Relaxed structures: P-3m1 BaMg2P2(10-11) on P-3m1 BaMg2As2(10-11)

1 cell of BaMg2P2(10-11) on 1 of BaMg2As2(10-11), with [1-210] along [1-210]; the film is strained by +2.7% and +2.1% in the plane and −0.7% along its normal. The learned potential PET-MAD placed the film on the substrate, for up to three pairs of terminations. DFT then relaxed up to 6 Å on each side of the interface, with the rest of the substrate held and the rest of the film rigid, and the same atoms of each slab alone.

The interface (14 As, 14 Ba, 28 Mg and 14 P atoms), relaxed in r2SCAN+rVV10:
70
Lattice="4.468 0 0 -2.234 8.6433 0 0 0 60.48" pbc="T T F"
Mg -0.002 3.123 7.565
As 2.233 4.406 7.958
Ba -0.002 6.921 8.088
As -0.002 0.687 8.427
Mg 2.233 1.92 9.28
Mg 2.233 4.846 10.626
As -0.002 6.15 11.39
Ba 2.232 8.617 11.657
As 2.233 2.455 11.891
Mg 0 3.744 12.644
Mg 0 6.596 14.101
As 2.234 7.887 14.897
Ba 2.234 1.714 15.102
As 0 4.185 15.308
Mg 2.234 5.476 16.104
Mg 2.234 8.328 17.561
As 2.234 0.976 18.357
Ba 0 3.446 18.562
As 2.234 5.917 18.768
Mg 0 7.209 19.564
Mg 2.234 1.417 21.021
As 0 2.708 21.817
Ba 2.234 5.179 22.022
As 0 7.649 22.228
Mg 0 0.297 23.024
Mg 0 3.149 24.481
As 2.233 4.436 25.269
Ba -0.001 6.909 25.477
As 0 0.734 25.682
Mg 2.236 2.02 26.476
Mg 2.237 4.874 27.929
As 0.002 6.165 28.721
Ba 2.233 8.622 28.936
As 2.236 2.461 29.128
Mg 0.004 3.759 29.942
Mg 0.002 6.605 31.384
P 2.236 7.835 32.128
Ba 2.241 1.684 32.326
P 0.001 4.208 32.509
Mg 2.237 5.443 33.27
Mg 2.237 8.28 34.703
P 2.236 0.878 35.468
Ba 0.003 3.386 35.655
P 2.235 5.893 35.84
Mg 0.003 7.127 36.606
Mg 2.237 1.337 38.04
P 0.004 2.581 38.806
Ba 2.236 5.085 38.994
P 0.002 7.593 39.187
Mg 0.003 0.196 39.955
Mg 0.003 3.05 41.389
P 2.238 4.294 42.156
Ba 0.002 6.798 42.343
P 0.002 0.663 42.536
Mg 2.237 1.909 43.304
Mg 2.237 4.762 44.738
P 0.004 6.006 45.505
Ba 2.236 8.511 45.692
P 2.236 2.375 45.885
Mg 0.003 3.622 46.653
Mg 0.003 6.475 48.087
P 2.237 7.712 48.814
Ba 2.236 1.583 49.028
P 0.002 4.09 49.276
Mg 2.237 5.348 50.008
Mg 2.239 8.27 51.349
P 2.239 0.79 52.156
Ba 0.006 3.255 52.457
P 2.239 5.806 52.585
Mg 0.005 7.013 52.915

The strained slab of P-3m1 BaMg2P2(10-11) alone (7 Ba, 14 Mg and 14 P atoms), relaxed in r2SCAN+rVV10:
35
Lattice="4.468 0 0 -2.234 8.6433 0 0 0 34.56" pbc="T T F"
Mg 0.003 6.6 6.712
P 2.238 7.807 7.049
Ba 2.236 1.708 7.165
P 0.002 4.176 7.475
Mg 2.238 5.339 8.278
Mg 2.237 8.257 9.621
P 2.236 0.874 10.351
Ba 0.006 3.375 10.596
P 2.235 5.893 10.814
Mg 0.003 7.127 11.539
Mg 2.237 1.337 12.973
P 0.004 2.581 13.74
Ba 2.236 5.085 13.928
P 0.002 7.593 14.12
Mg 0.003 0.196 14.888
Mg 0.003 3.05 16.323
P 2.238 4.294 17.089
Ba 0.002 6.798 17.277
P 0.002 0.663 17.47
Mg 2.237 1.909 18.238
Mg 2.237 4.762 19.672
P 0.004 6.006 20.438
Ba 2.236 8.511 20.626
P 2.236 2.375 20.819
Mg 0.003 3.622 21.587
Mg 0.003 6.475 23.021
P 2.237 7.712 23.747
Ba 2.236 1.583 23.961
P 0.002 4.09 24.21
Mg 2.237 5.348 24.941
Mg 2.239 8.27 26.283
P 2.239 0.79 27.09
Ba 0.006 3.255 27.39
P 2.239 5.806 27.518
Mg 0.005 7.013 27.848
